Relaxed structures from a DFT study of interstitial H at the coincidence interface of B20 CoSi(001) with N-terminated TiN(111)

They can include metastable forms and reference structures, such as a clean host or a free molecule. Learned potentials proposed many of the starting structures, and made any amorphous part.

A slab (Co72HN60Si72Ti45, net moment 2 μB), relaxed in r2SCAN with the first 54 atoms held:
250
Lattice="8.7644 0 0 -4.3822 13.1466 0 0 0 33.54" pbc="T T F"
Ti 0.09 1.75 12.358
Ti 4.493 4.379 12.439
Ti 5.977 6.956 12.363
Ti 0.124 12.297 12.391
Ti 3.074 1.722 12.526
Ti 6.015 1.684 12.485
Ti -1.369 4.309 12.524
Ti 1.597 4.384 12.499
Ti 3.064 6.923 12.493
Ti 0.034 7.047 12.517
Ti 1.582 9.596 12.526
Ti 4.477 9.56 12.533
Ti -2.784 12.291 12.535
Ti -1.312 9.662 12.608
Ti 3.059 12.15 12.653
N 1.532 2.603 13.435
N 5.948 5.239 13.408
N 1.576 13.132 13.424
N 3.077 0.031 13.474
N 4.574 2.638 13.506
N 7.462 2.602 13.509
N 3.011 5.203 13.504
N 0.084 5.272 13.478
N 4.559 7.703 13.53
N 0.142 0.105 13.58
N -1.406 7.953 13.558
N 3.033 10.432 13.644
N 0.186 10.664 13.57
N 1.567 7.877 13.677
N -2.846 10.471 13.704
Co 2.188 0.262 15.104
Si 5.294 2.733 15.118
Si 1.304 2.799 15.143
Si 5.327 7.133 15.095
Co -2.133 9.058 15.113
Co 2.132 9.245 15.105
Si 0.887 11.247 15.142
Co 6.234 0.248 15.21
Si -0.209 4.94 15.222
Co 2.172 4.979 15.244
Co 6.237 5.01 15.233
Si 1.281 7.085 15.272
Si -3.098 11.272 15.275
Si 8.546 0.301 15.36
Co 7.627 2.656 15.5
Co 3.392 11.308 16.004
Si 4.17 0.264 16.083
Si 4.188 4.735 16.123
Si -0.113 9.065 16.114
Si 4.215 9.076 16.132
Co -0.956 6.961 16.166
Co 3.294 2.582 16.253
Co 3.347 6.999 16.317
Co -1.056 11.274 16.318
N 0.122 0.021 6.531
N 3.042 0.026 6.529
N 5.965 0.025 6.524
N 1.582 2.662 6.505
N 4.502 2.662 6.503
N 7.426 2.662 6.5
N 0.123 5.305 6.514
N 3.039 5.304 6.512
N 5.963 5.306 6.503
N -1.339 7.935 6.531
N 1.583 7.931 6.54
N 4.499 7.934 6.536
N -2.802 10.55 6.55
N 0.122 10.549 6.544
N 3.043 10.546 6.552
Ti 1.579 0.946 7.276
Ti 4.505 0.944 7.272
Ti 7.428 0.946 7.271
Ti 0.122 3.582 7.26
Ti 3.043 3.583 7.263
Ti 5.963 3.583 7.252
Ti -1.34 6.212 7.279
Ti 1.581 6.21 7.294
Ti 4.503 6.208 7.28
Ti -2.804 8.83 7.312
Ti 0.123 8.83 7.309
Ti 3.042 8.832 7.323
Ti -1.34 11.456 7.306
Ti 1.583 11.459 7.309
Ti 4.502 11.455 7.323
N 0.121 1.745 8.816
N 3.042 1.745 8.82
N 5.964 1.741 8.814
N -1.342 4.372 8.8
N 1.583 4.371 8.813
N 4.5 4.38 8.802
N 0.119 7.015 8.837
N 3.034 7.011 8.837
N 5.969 7.016 8.82
N 0.123 12.251 8.842
N 3.046 12.251 8.844
N -1.337 9.64 8.859
N 1.577 9.633 8.869
N 4.504 9.639 8.858
N -2.802 12.255 8.854
Ti 3.028 0 9.935
Ti 1.578 2.637 9.912
Ti 4.504 2.637 9.935
Ti 7.42 2.666 9.882
Ti 3.038 5.276 9.928
Ti 5.96 5.293 9.919
Ti 1.61 13.141 9.945
Ti 0.119 5.291 9.973
Ti -1.337 7.916 9.954
Ti 1.584 7.895 10.007
Ti 4.485 7.902 9.986
Ti -2.807 10.496 10.02
Ti 0.127 10.52 9.97
Ti 3.053 10.496 10.022
Ti -4.267 13.12 9.984
N 0.106 3.503 11.142
N 5.969 3.494 11.139
N 1.592 0.863 11.187
N 4.505 0.898 11.166
N 7.428 0.865 11.156
N 3.038 3.496 11.169
N -1.326 6.144 11.161
N 1.559 6.131 11.203
N 4.488 6.108 11.163
N -2.799 8.778 11.224
N 0.11 8.78 11.246
N -1.351 11.396 11.216
N 1.608 11.383 11.21
N 3.036 8.729 11.258
N 4.5 11.371 11.272
Co 1.008 1.595 17.076
Co 5.558 1.698 17.28
Si 6.506 3.892 17.303
Si 1.96 3.914 17.409
Co 1.143 6.014 17.409
Si -2.33 8.254 17.446
Co -3.235 10.38 17.394
Co 1.186 10.422 17.412
Si 2.045 12.642 17.381
Si -2.401 12.691 17.404
Co 5.55 6.049 17.46
Si 2.023 8.309 17.489
Si 7.748 1.696 18.059
Si -0.957 6.026 18.232
Si 3.407 1.667 18.255
Co 4.328 3.821 18.327
Si 3.411 6.058 18.331
Si -0.956 10.438 18.341
Si 3.385 10.484 18.254
Co -0.093 12.607 18.332
Co 4.274 12.585 18.306
Co -0.116 3.782 18.35
Co -0.089 8.191 18.353
Co 4.298 8.22 18.368
Co 6.479 0.381 19.541
Co 2.059 0.377 19.566
Si 1.198 2.481 19.608
Si 5.617 2.483 19.591
Co 2.074 4.725 19.586
Co 6.478 4.724 19.556
Co -2.301 9.124 19.612
Co 2.08 9.141 19.622
Si -3.174 11.277 19.646
Si 1.218 11.287 19.648
Si 1.214 6.874 19.664
Si 5.609 6.881 19.668
Si 4.222 0.323 20.45
Si 8.596 0.33 20.429
Co 3.343 2.546 20.478
Co 7.721 2.56 20.487
Si -0.154 4.688 20.462
Si 4.227 4.682 20.465
Co -1.027 6.92 20.52
Co 3.352 6.929 20.528
Si -0.159 9.072 20.487
Si 4.219 9.088 20.483
Co -1.029 11.325 20.523
Co 3.352 11.329 20.508
Co 1.158 1.636 21.776
Co 5.55 1.634 21.764
Si 2.031 3.865 21.832
Si 6.418 3.866 21.84
Co 1.161 6.01 21.8
Co 5.545 6.004 21.789
Si -2.347 8.257 21.849
Si 2.032 8.257 21.85
Co -3.222 10.404 21.792
Co 1.157 10.408 21.794
Si -2.356 12.647 21.83
Si 2.037 12.651 21.824
Si 3.407 1.685 22.634
Si 7.787 1.683 22.637
Si 3.402 10.454 22.65
Co -0.11 3.822 22.706
Co 4.272 3.821 22.7
Si -0.978 6.06 22.655
Si 3.406 6.059 22.657
Co -0.112 8.21 22.716
Co 4.273 8.21 22.713
Si -0.983 10.452 22.66
Co -0.108 12.597 22.697
Co 4.272 12.597 22.697
Co 2.097 0.38 23.974
Co 6.482 0.371 23.976
Si 1.206 2.513 24.045
Si 5.588 2.507 24.045
Co 2.094 4.748 23.983
Co 6.473 4.75 23.984
Co -2.295 9.139 23.995
Co 2.095 9.138 23.985
Si 1.203 11.282 24.047
Si 1.202 6.89 24.055
Si 5.585 6.892 24.055
Si -3.185 11.278 24.052
Si 4.234 0.312 24.849
Si 8.601 0.304 24.858
Co 3.344 2.532 24.875
Co 7.72 2.531 24.874
Si -0.165 4.685 24.865
Si 4.22 4.688 24.864
Co -1.048 6.915 24.88
Co 3.338 6.919 24.877
Si -0.172 9.069 24.87
Si 4.225 9.075 24.867
Co -1.056 11.307 24.881
Co 3.345 11.301 24.872
Co 1.188 1.603 26.147
Co 1.189 10.367 26.138
Co 5.589 1.595 26.154
Co 1.193 5.98 26.154
Co 5.573 5.987 26.156
Co -3.182 10.375 26.188
Si 2.07 3.838 26.414
Si 6.449 3.842 26.408
Si -2.315 8.217 26.431
Si 2.058 8.204 26.418
Si 2.092 12.598 26.433
Si -2.268 12.679 26.369
Si 3.453 1.616 27.046
Si 7.815 1.599 27.034
Co -0.127 3.776 26.989
Co 4.257 3.783 26.992
Si -0.948 5.985 27.042
Si 3.432 5.99 27.039
Co -0.128 8.156 26.996
Co 4.244 8.171 26.998
Si 3.368 10.348 27.007
Si -0.918 10.372 27.043
Co -0.114 12.548 26.974
Co 4.305 12.507 27.004
H -3.367 11.42 27.52
